Relaxed surfaces of SrRh4As2 (P42/mnm)

Miller indices refer to the conventional cell with roughly a = 7.9 Å, c = 3.9 Å. A slab's termination, or an adsorbate's site, needn't be the most stable one. Unless it was free, the lattice is the bulk crystal's, which may come from another functional.

A (211) slab (16 As, 32 Rh and 8 Sr atoms), relaxed in r2SCAN:
56
Lattice="8.7144 0 0 -3.3567 10.4188 0 0 0 24.7744" pbc="T T F"
As 4.635 1.415 7.92
As 0.191 1.332 8.029
Rh 2.444 9.694 7.963
Sr 5.364 4.499 8.12
Rh 3.937 7.396 8.203
Sr -0.784 9.633 8.268
Rh 2.388 2.472 8.371
Rh -0.036 3.664 8.671
Rh 2.123 5.254 8.66
As 1.586 7.631 8.842
Rh -0.455 6.27 8.874
Rh 6.723 1.552 9.187
As 6.101 7.407 9.232
Rh 4.876 9.73 9.277
Rh 4.223 1.628 10.343
As 2.975 3.788 10.389
As 7.201 3.581 10.583
Rh 2.379 9.766 10.552
Rh 0.681 4.869 10.91
Rh 0.455 7.644 11.049
Sr 1.011 1.599 11.093
Rh -1.824 5.975 11.133
Sr 3.63 6.798 11.076
Rh -2.083 8.688 11.332
As 0.101 10.019 11.538
Rh 5.05 3.839 11.718
As 4.482 9.769 11.802
Rh 6.508 1.529 11.922
Rh 2.529 3.92 12.853
As 1.198 6.1 12.972
Rh 3.987 1.61 13.057
As 5.58 5.849 13.236
Rh -0.951 7.18 13.442
Rh -1.21 9.893 13.642
Sr -0.688 3.851 13.682
Rh 5.226 8.225 13.725
Sr 2.05 9.07 13.698
Rh 8.356 0.58 13.864
As 1.836 1.868 14.191
Rh 3.301 6.102 14.222
As 6.062 1.661 14.385
Rh 4.814 3.821 14.432
Rh 0.804 6.138 15.497
As -0.421 8.461 15.542
Rh 2.314 3.898 15.588
As 4.095 8.237 15.933
Rh -2.579 9.598 15.9
Rh 6.914 0.195 16.115
Rh 0.358 1.785 16.103
Rh 6.649 2.978 16.403
Sr 6.464 6.236 16.506
Rh 1.743 8.473 16.571
Sr 3.673 0.95 16.654
As 0.132 4.118 16.746
Rh 3.236 6.174 16.811
As 4.402 4.034 16.854

A (221) slab (20 As, 40 Rh and 10 Sr atoms), relaxed in r2SCAN with the first 21 atoms held:
70
Lattice="10.9462 0 0 5.3447 9.5527 0 0 0 26.4237" pbc="T T F"
Rh 9.18 3.703 11.444
Rh 7.714 6.204 11.444
As 6.755 3.961 11.996
Sr 10.946 6.419 12.185
As 15.137 8.876 12.374
Rh 14.179 6.633 12.926
Rh 12.712 9.135 12.926
Sr 1.465 0.859 13.306
Rh 9.178 1.629 13.253
As 10.892 3.448 13.306
Rh 5.903 7.215 13.253
As 8.328 7.822 13.306
Rh 4.697 0.089 13.36
Rh 2.371 4.056 13.36
Rh 6.508 2.136 13.687
Rh 5.041 4.637 13.687
As 4.083 2.394 14.239
Sr 8.274 4.852 14.428
As 12.465 7.309 14.617
Rh 11.506 5.066 15.169
Rh 10.04 7.568 15.169
Sr 0.257 0.151 7.569
As 4.094 2.401 7.897
Rh 3.289 0.212 8.625
Rh 1.79 2.767 8.625
Sr 6.858 4.022 8.671
As 8.424 1.396 8.837
As 5.332 6.67 8.837
Rh 5.898 0.936 8.858
Rh 3.697 4.69 8.858
Rh 10.113 3.203 8.98
Rh 7.733 7.261 8.98
Rh 11.893 5.244 9.335
Rh 10.384 7.818 9.335
As 9.463 5.549 9.601
Sr 13.542 7.941 9.674
As 1.525 0.894 10.175
Rh 10.057 1.153 10.697
Rh 5.916 8.214 10.697
Rh 7.38 1.666 11.131
Sr 4.162 2.44 11.062
Rh 11.875 3.158 11.077
As 13.585 5.054 11.083
Rh 5.058 5.627 11.131
Rh 8.554 8.821 11.077
As 11.044 9.388 11.083
Rh 6.51 0.033 15.468
As 8.167 1.891 15.527
Rh 10.663 2.455 15.546
Rh 3.207 5.666 15.468
As 5.638 6.204 15.527
Rh 7.349 8.107 15.546
Sr 15.115 8.863 15.562
Rh 3.831 0.559 15.897
Rh 2.359 3.07 15.897
As 1.531 0.898 16.665
As 9.756 5.721 16.986
Sr 5.612 3.291 17.077
Rh 8.799 3.453 17.265
Rh 7.31 5.992 17.265
Rh 11.458 4.03 17.619
Rh 9.112 8.031 17.619
As 5.47 0.245 17.689
Rh 7.983 0.777 17.741
As 2.884 4.655 17.689
Rh 4.576 6.587 17.741
Rh 10.557 1.526 17.986
Sr 12.354 7.244 18.048
Rh 6.486 8.468 17.986
As 15.123 8.868 18.703

A (110) slab (8 As, 16 Rh and 4 Sr atoms), relaxed in r2SCAN with the first 12 atoms held:
28
Lattice="3.8244 0 0 0 11.0739 0 0 0 25.0241" pbc="T T F"
Rh 0 3.238 10.337
Rh 0 7.836 10.337
Sr 0 0 11.787
As 1.912 2.535 11.787
Sr 1.912 5.537 11.787
As 1.912 8.539 11.787
Rh 0 3.238 13.237
Rh 0 7.836 13.237
Rh 1.912 1.45 14.086
Rh 1.912 9.624 14.086
As 0 5.537 14.322
As 0 0 14.789
Rh 0 2.358 7.899
Rh 0 8.716 7.899
As 0 0 8.699
Rh 1.912 4.059 8.692
Rh 1.912 7.015 8.692
As 0 5.537 8.792
Rh 1.912 1.473 9.515
Rh 1.912 9.601 9.515
Rh 1.912 4.081 14.96
Rh 1.912 6.993 14.96
Rh 0 2.303 15.92
Rh 0 8.771 15.92
Sr 1.912 0 17.212
As 1.912 3.093 17.217
As 1.912 7.981 17.217
Sr 0 5.537 17.398

A (201) slab (16 As, 32 Rh and 8 Sr atoms), relaxed in r2SCAN:
56
Lattice="7.8304 0 0 0 10.9462 0 0 0 25.9442" pbc="T T F"
Rh 6.617 0.241 8.047
Sr 7.711 5.374 7.974
Rh 7.306 8.452 8.02
As 6.192 2.639 8.13
As 1.818 7.984 8.309
Rh 0.617 2.041 8.846
Rh 1.154 10.364 8.828
Sr 3.751 1.115 9.167
Rh 4.553 4.312 9.15
Rh 5.242 7.013 9.216
As 5.567 9.467 9.393
As 2.141 3.82 9.585
Rh 2.671 6.22 9.849
Rh 3.278 8.841 10.054
Rh 7.269 0.294 10.594
Rh 6.607 2.99 10.589
As 6.078 5.38 10.796
Sr 7.805 8.032 10.943
As 1.818 10.634 11.113
Rh 1.297 2.146 11.373
Rh 0.646 4.797 11.396
Rh 4.455 7.057 11.817
Rh 5.159 9.746 11.817
As 5.681 1.265 12.141
Sr 3.895 3.849 12.214
As 2.109 6.48 12.403
Rh 3.35 0.627 12.726
Rh 2.664 8.895 12.728
Rh 7.265 2.996 13.218
Rh 6.579 5.674 13.216
As 6.024 8.09 13.541
Sr 7.81 10.721 13.73
As 1.766 2.358 13.803
Rh 1.243 4.824 14.127
Rh 0.54 7.513 14.127
Rh 4.561 9.773 14.548
Rh 5.212 1.477 14.571
As 5.733 3.935 14.831
Sr 3.889 6.537 15.001
As 2.163 9.19 15.148
Rh 2.691 0.633 15.355
Rh 3.353 3.329 15.35
Rh 7.193 5.729 15.89
Rh 6.587 8.349 16.095
As 6.057 10.75 16.359
As 1.652 5.103 16.551
Rh 1.326 7.557 16.728
Sr 7.666 2.508 16.777
Rh 0.638 10.258 16.794
Rh 4.533 1.582 17.098
Rh 5.07 4.205 17.117
As 5.733 6.586 17.635
As 2.277 0.984 17.814
Rh 2.702 3.383 17.897
Rh 3.391 6.118 17.924
Sr 3.796 9.195 17.97

A (110) slab (16 As, 32 Rh and 8 Sr atoms), relaxed in r2SCAN:
56
Lattice="7.6488 0 0 0 11.0739 0 0 0 26.4739" pbc="T T F"
Sr 7.436 0 7.754
Sr 1.914 5.537 7.754
As 1.923 2.441 7.906
As 1.923 8.633 7.906
Rh 0.041 3.193 9.243
Rh 3.792 3.206 9.247
Rh 0.041 7.881 9.243
Rh 3.792 7.867 9.247
Rh 1.912 1.436 10.091
Rh 5.766 1.518 10.071
As 3.877 5.537 10.147
As 7.605 5.537 10.144
Rh 1.912 9.637 10.091
Rh 5.766 9.556 10.071
As 3.891 0 10.452
As 7.613 0 10.74
Rh 5.745 4.072 10.922
Rh 5.745 7.002 10.922
Rh 1.913 4.104 10.951
Rh 1.913 6.97 10.951
Rh 0.011 2.304 11.818
Rh 3.83 2.309 11.789
Rh 0.011 8.77 11.818
Rh 3.83 8.765 11.789
Sr 1.911 0 13.243
Sr 5.736 0 13.231
As 1.921 3.027 13.244
As 5.746 3.027 13.23
Sr 0.007 5.537 13.24
Sr 3.832 5.537 13.234
As 1.921 8.047 13.244
As 5.746 8.047 13.23
Rh 0.005 2.309 14.685
Rh 3.835 2.304 14.656
Rh 0.005 8.765 14.685
Rh 3.835 8.77 14.656
Rh 5.738 4.104 15.523
Rh 5.738 6.97 15.523
Rh 1.921 4.072 15.552
Rh 1.921 7.002 15.552
As 3.789 0 15.734
As 0.066 0 16.021
As 0.052 5.537 16.327
As 3.781 5.537 16.33
Rh 5.737 1.436 16.383
Rh 1.941 1.518 16.403
Rh 1.941 9.556 16.403
Rh 5.737 9.637 16.383
Rh 3.866 3.193 17.231
Rh 7.616 3.206 17.227
Rh 3.866 7.881 17.231
Rh 7.616 7.867 17.227
As 5.747 2.441 18.568
As 5.747 8.633 18.568
Sr 3.612 0 18.72
Sr 5.739 5.537 18.72
